Relaxed structures from a DFT study of the reaction Sn* + WF6(g) → [1 W in Sn's place, with 2 F adsorbed]* + SnF4(g) at a top Sn atom (originally bonded to 5 O) on bare rutile SnO2(110)

They can include metastable forms and reference structures, such as a clean host or a free molecule. Learned potentials proposed many of the starting structures, and made any amorphous part.

A slab (F2O96Sn47W), relaxed in r2SCAN+rVV10 with the first 72 atoms held:
146
Lattice="11.7086 0 0 4.0184 10.9974 0 0 0 32.5" pbc="T T F"
O 7.163 0.916 6
O 9.784 2.749 6
O 12.405 4.582 6
O 3.318 6.415 6
O 5.939 8.248 6
O 8.56 10.081 6
Sn 5.852 0 7.164
Sn 8.473 1.833 7.164
Sn 11.095 3.666 7.164
Sn 13.716 5.498 7.164
Sn 4.628 7.331 7.164
Sn 7.25 9.164 7.164
O 9.682 0.104 7.285
O 4.644 1.728 7.286
O 12.303 1.937 7.285
O 7.265 3.561 7.286
O 3.216 3.77 7.285
O 9.886 5.394 7.286
O 5.837 5.603 7.285
O 12.507 7.226 7.286
O 8.458 7.436 7.285
O 3.42 9.059 7.286
O 11.079 9.269 7.285
O 6.041 10.892 7.286
Sn 11.706 0 7.57
Sn 2.619 1.833 7.57
Sn 5.24 3.666 7.57
Sn 7.861 5.498 7.57
Sn 10.482 7.331 7.57
Sn 13.104 9.164 7.57
O 7.163 0.916 8.616
O 9.784 2.749 8.616
O 12.405 4.582 8.616
O 3.318 6.415 8.616
O 5.939 8.248 8.616
O 8.56 10.08 8.616
O 11.706 0 9.556
O 2.619 1.833 9.556
O 5.24 3.666 9.556
O 7.861 5.499 9.556
O 10.482 7.332 9.556
O 13.103 9.165 9.556
Sn 7.163 0.916 10.634
Sn 9.784 2.749 10.634
Sn 12.405 4.582 10.634
Sn 3.317 6.415 10.634
Sn 5.939 8.248 10.634
Sn 8.56 10.081 10.634
O 9.226 0.756 10.745
O 5.099 1.077 10.744
O 11.847 2.589 10.745
O 7.72 2.91 10.744
O 2.76 4.421 10.745
O 10.341 4.743 10.744
O 5.381 6.254 10.745
O 12.962 6.576 10.744
O 8.002 8.087 10.745
O 3.875 8.409 10.744
O 10.623 9.92 10.745
O 6.496 10.242 10.744
Sn 1.308 0.916 10.898
Sn 3.929 2.749 10.898
Sn 6.551 4.582 10.898
Sn 9.172 6.415 10.898
Sn 11.793 8.248 10.898
Sn 14.414 10.081 10.898
O 11.706 0 12.166
O 2.619 1.833 12.166
O 5.24 3.666 12.166
O 7.861 5.498 12.166
O 10.482 7.331 12.166
O 13.104 9.164 12.166
O 7.178 0.927 12.716
O 3.311 6.411 12.71
O 5.941 8.25 12.709
O 8.557 10.079 12.711
O 9.79 2.754 12.757
O 12.393 4.574 12.751
Sn 5.854 0.001 13.963
Sn 8.477 1.836 14.026
Sn 11.091 3.664 14.048
Sn 13.715 5.498 13.991
Sn 4.63 7.333 13.965
Sn 7.249 9.164 13.982
O 4.687 1.674 14.108
O 3.164 3.823 14.146
O 5.796 5.658 14.123
O 12.539 7.161 14.144
O 8.412 7.49 14.113
O 3.457 9.003 14.124
O 11.042 9.328 14.109
O 6.075 10.832 14.113
Sn 11.706 -0.001 14.246
O 9.645 0.164 14.15
Sn 2.628 1.821 14.242
O 12.27 2.003 14.17
O 7.308 3.506 14.151
Sn 5.238 3.665 14.243
O 9.935 5.34 14.17
Sn 7.86 5.499 14.246
Sn 10.475 7.344 14.241
Sn 13.102 9.162 14.243
O 7.138 0.899 15.311
O 3.329 6.422 15.3
O 5.936 8.245 15.318
O 8.557 10.079 15.319
O 9.794 2.754 15.427
O 12.432 4.606 15.432
O 2.678 1.741 16.245
O 5.216 3.666 16.25
O 10.418 7.414 16.244
O 13.095 9.141 16.25
O 7.843 5.52 16.255
O 4.029 10.974 16.255
Sn 7.124 0.889 17.295
O 11.993 2.743 17.333
O 10.525 4.816 17.332
Sn 3.31 6.403 17.272
Sn 5.918 8.233 17.3
Sn 8.544 10.072 17.305
Sn 9.722 2.703 17.441
O 2.651 4.461 17.414
W 12.349 4.552 17.387
O 12.966 6.458 17.411
O 9.131 0.743 17.506
O 7.679 2.823 17.509
O 5.113 1.008 17.606
O 5.33 6.297 17.584
O 7.935 8.139 17.609
O 3.896 8.341 17.583
O 10.562 9.957 17.606
O 6.52 10.16 17.608
Sn 1.327 0.882 17.69
Sn 3.906 2.742 17.689
Sn 6.537 4.558 17.705
Sn 9.144 6.445 17.69
Sn 11.778 8.23 17.689
Sn 14.388 10.074 17.704
O 11.655 0.067 18.838
O 7.907 5.428 18.839
O 2.599 1.831 18.856
O 5.163 3.716 18.857
O 10.478 7.307 18.854
O 13.124 9.076 18.857
F 12.422 4.604 19.229
F 10.043 2.918 19.292

A slab (F2O96Sn47W), relaxed in r2SCAN+rVV10 with the first 72 atoms held:
146
Lattice="11.7086 0 0 4.0184 10.9974 0 0 0 32.5" pbc="T T F"
O 7.163 0.916 6
O 9.784 2.749 6
O 12.405 4.582 6
O 3.318 6.415 6
O 5.939 8.248 6
O 8.56 10.081 6
Sn 5.852 0 7.164
Sn 8.473 1.833 7.164
Sn 11.095 3.666 7.164
Sn 13.716 5.498 7.164
Sn 4.628 7.331 7.164
Sn 7.25 9.164 7.164
O 9.682 0.104 7.285
O 4.644 1.728 7.286
O 12.303 1.937 7.285
O 7.265 3.561 7.286
O 3.216 3.77 7.285
O 9.886 5.394 7.286
O 5.837 5.603 7.285
O 12.507 7.226 7.286
O 8.458 7.436 7.285
O 3.42 9.059 7.286
O 11.079 9.269 7.285
O 6.041 10.892 7.286
Sn 11.706 0 7.57
Sn 2.619 1.833 7.57
Sn 5.24 3.666 7.57
Sn 7.861 5.498 7.57
Sn 10.482 7.331 7.57
Sn 13.104 9.164 7.57
O 7.163 0.916 8.616
O 9.784 2.749 8.616
O 12.405 4.582 8.616
O 3.318 6.415 8.616
O 5.939 8.248 8.616
O 8.56 10.08 8.616
O 11.706 0 9.556
O 2.619 1.833 9.556
O 5.24 3.666 9.556
O 7.861 5.499 9.556
O 10.482 7.332 9.556
O 13.103 9.165 9.556
Sn 7.163 0.916 10.634
Sn 9.784 2.749 10.634
Sn 12.405 4.582 10.634
Sn 3.317 6.415 10.634
Sn 5.939 8.248 10.634
Sn 8.56 10.081 10.634
O 9.226 0.756 10.745
O 5.099 1.077 10.744
O 11.847 2.589 10.745
O 7.72 2.91 10.744
O 2.76 4.421 10.745
O 10.341 4.743 10.744
O 5.381 6.254 10.745
O 12.962 6.576 10.744
O 8.002 8.087 10.745
O 3.875 8.409 10.744
O 10.623 9.92 10.745
O 6.496 10.242 10.744
Sn 1.308 0.916 10.898
Sn 3.929 2.749 10.898
Sn 6.551 4.582 10.898
Sn 9.172 6.415 10.898
Sn 11.793 8.248 10.898
Sn 14.414 10.081 10.898
O 11.706 0 12.166
O 2.619 1.833 12.166
O 5.24 3.666 12.166
O 7.861 5.498 12.166
O 10.482 7.331 12.166
O 13.104 9.164 12.166
O 7.156 0.915 12.708
O 9.808 2.785 12.723
O 5.92 8.24 12.715
O 8.56 10.083 12.714
O 12.416 4.605 12.78
O 3.274 6.408 12.765
Sn 8.477 1.839 13.944
Sn 5.85 0.003 13.982
Sn 4.614 7.317 14.01
Sn 7.238 9.166 13.963
O 9.643 0.164 14.1
O 4.686 1.67 14.128
O 7.296 3.498 14.127
Sn 11.122 3.69 14.069
Sn 13.694 5.498 14.145
O 5.799 5.651 14.122
O 8.409 7.492 14.11
O 11.041 9.334 14.116
O 6.077 10.839 14.133
Sn 11.705 0.012 14.247
Sn 2.621 1.833 14.244
O 12.275 2 14.154
Sn 5.232 3.669 14.246
O 3.17 3.821 14.178
O 9.918 5.355 14.18
Sn 7.853 5.493 14.217
O 12.527 7.191 14.198
Sn 10.466 7.35 14.218
O 3.467 9.013 14.156
Sn 13.112 9.175 14.217
O 7.171 0.89 15.326
O 9.755 2.703 15.299
O 5.981 8.25 15.316
O 8.568 10.068 15.324
O 3.38 6.408 15.407
O 12.339 4.62 15.509
O 7.826 5.494 16.224
O 10.372 7.456 16.24
O 13.113 9.23 16.222
O 11.671 0.077 16.265
O 2.68 1.773 16.258
O 5.258 3.625 16.264
O 13.075 6.497 17.216
Sn 7.165 0.858 17.308
Sn 9.798 2.584 17.263
F 2.694 4.425 17.276
Sn 6.001 8.257 17.299
Sn 8.556 10.086 17.302
O 11.789 2.773 17.449
O 10.185 4.566 17.442
Sn 3.409 6.463 17.447
O 5.454 6.327 17.487
Sn 11.88 8.216 17.539
O 4.004 8.428 17.519
O 9.156 0.708 17.641
O 5.17 0.987 17.631
O 7.767 2.796 17.59
W 12.07 4.902 17.649
Sn 9.113 6.362 17.586
O 6.545 10.197 17.594
Sn 1.28 1.019 17.687
Sn 3.954 2.708 17.688
Sn 6.555 4.557 17.714
O 8.042 8.149 17.712
O 10.58 9.889 17.678
Sn 14.469 10.055 17.732
O 10.991 6.558 18.473
O 13.148 9.02 18.813
O 11.669 0.126 18.866
O 2.629 1.86 18.861
O 5.196 3.693 18.855
O 7.88 5.503 18.857
O 12.614 4.513 19.187
F 3.255 6.219 19.324

A slab (F2O96Sn47W), relaxed in r2SCAN+rVV10 with the first 72 atoms held:
146
Lattice="11.7086 0 0 4.0184 10.9974 0 0 0 32.5" pbc="T T F"
O 7.163 0.916 6
O 9.784 2.749 6
O 12.405 4.582 6
O 3.318 6.415 6
O 5.939 8.248 6
O 8.56 10.081 6
Sn 5.852 0 7.164
Sn 8.473 1.833 7.164
Sn 11.095 3.666 7.164
Sn 13.716 5.498 7.164
Sn 4.628 7.331 7.164
Sn 7.25 9.164 7.164
O 9.682 0.104 7.285
O 4.644 1.728 7.286
O 12.303 1.937 7.285
O 7.265 3.561 7.286
O 3.216 3.77 7.285
O 9.886 5.394 7.286
O 5.837 5.603 7.285
O 12.507 7.226 7.286
O 8.458 7.436 7.285
O 3.42 9.059 7.286
O 11.079 9.269 7.285
O 6.041 10.892 7.286
Sn 11.706 0 7.57
Sn 2.619 1.833 7.57
Sn 5.24 3.666 7.57
Sn 7.861 5.498 7.57
Sn 10.482 7.331 7.57
Sn 13.104 9.164 7.57
O 7.163 0.916 8.616
O 9.784 2.749 8.616
O 12.405 4.582 8.616
O 3.318 6.415 8.616
O 5.939 8.248 8.616
O 8.56 10.08 8.616
O 11.706 0 9.556
O 2.619 1.833 9.556
O 5.24 3.666 9.556
O 7.861 5.499 9.556
O 10.482 7.332 9.556
O 13.103 9.165 9.556
Sn 7.163 0.916 10.634
Sn 9.784 2.749 10.634
Sn 12.405 4.582 10.634
Sn 3.317 6.415 10.634
Sn 5.939 8.248 10.634
Sn 8.56 10.081 10.634
O 9.226 0.756 10.745
O 5.099 1.077 10.744
O 11.847 2.589 10.745
O 7.72 2.91 10.744
O 2.76 4.421 10.745
O 10.341 4.743 10.744
O 5.381 6.254 10.745
O 12.962 6.576 10.744
O 8.002 8.087 10.745
O 3.875 8.409 10.744
O 10.623 9.92 10.745
O 6.496 10.242 10.744
Sn 1.308 0.916 10.898
Sn 3.929 2.749 10.898
Sn 6.551 4.582 10.898
Sn 9.172 6.415 10.898
Sn 11.793 8.248 10.898
Sn 14.414 10.081 10.898
O 11.706 0 12.166
O 2.619 1.833 12.166
O 5.24 3.666 12.166
O 7.861 5.498 12.166
O 10.482 7.331 12.166
O 13.104 9.164 12.166
O 7.174 0.932 12.716
O 3.283 6.417 12.719
O 5.941 8.257 12.709
O 8.556 10.084 12.715
O 9.794 2.78 12.758
O 12.378 4.581 12.792
Sn 5.854 0.008 13.967
Sn 8.486 1.837 14.023
Sn 13.696 5.5 14.046
Sn 4.629 7.334 13.955
Sn 7.246 9.17 13.988
O 9.647 0.154 14.111
O 4.685 1.68 14.127
Sn 11.085 3.67 14.119
O 5.793 5.659 14.089
O 8.407 7.492 14.102
O 3.469 9.009 14.136
O 11.044 9.332 14.099
O 6.075 10.836 14.126
Sn 2.625 1.828 14.247
O 12.279 2.012 14.179
O 7.295 3.501 14.16
Sn 5.228 3.674 14.25
O 3.153 3.825 14.159
O 9.918 5.356 14.201
Sn 7.847 5.495 14.218
O 12.53 7.18 14.172
Sn 10.464 7.357 14.214
Sn 13.111 9.171 14.215
Sn 11.703 0.014 14.25
O 7.152 0.864 15.318
O 3.377 6.404 15.297
O 5.962 8.226 15.328
O 8.568 10.071 15.326
O 9.798 2.663 15.405
O 12.359 4.717 15.525
O 7.786 5.535 16.219
O 10.375 7.488 16.227
O 13.118 9.172 16.218
O 11.706 0.019 16.264
O 2.675 1.758 16.255
O 5.186 3.722 16.265
O 10.317 4.617 17.196
Sn 7.152 0.855 17.306
Sn 3.448 6.287 17.266
O 13.13 6.527 17.312
Sn 5.971 8.23 17.317
Sn 8.535 10.099 17.312
O 11.953 2.875 17.439
O 9.142 0.67 17.524
Sn 9.813 2.606 17.467
O 7.72 2.784 17.477
O 2.602 4.463 17.497
W 12.162 4.855 17.529
Sn 9.145 6.348 17.549
O 5.146 1.012 17.59
O 5.437 6.286 17.629
Sn 11.863 8.227 17.562
O 3.941 8.293 17.576
O 6.519 10.164 17.596
Sn 1.296 0.99 17.69
Sn 3.876 2.778 17.704
Sn 6.585 4.499 17.723
O 8.028 8.132 17.696
O 10.556 9.887 17.699
Sn 14.444 10.034 17.715
O 11.027 6.527 18.427
O 11.667 0.089 18.84
O 7.959 5.435 18.821
O 13.129 9.029 18.835
O 2.655 1.771 18.881
O 5.181 3.71 18.869
F 12.47 4.601 19.314
F 9.892 2.822 19.36
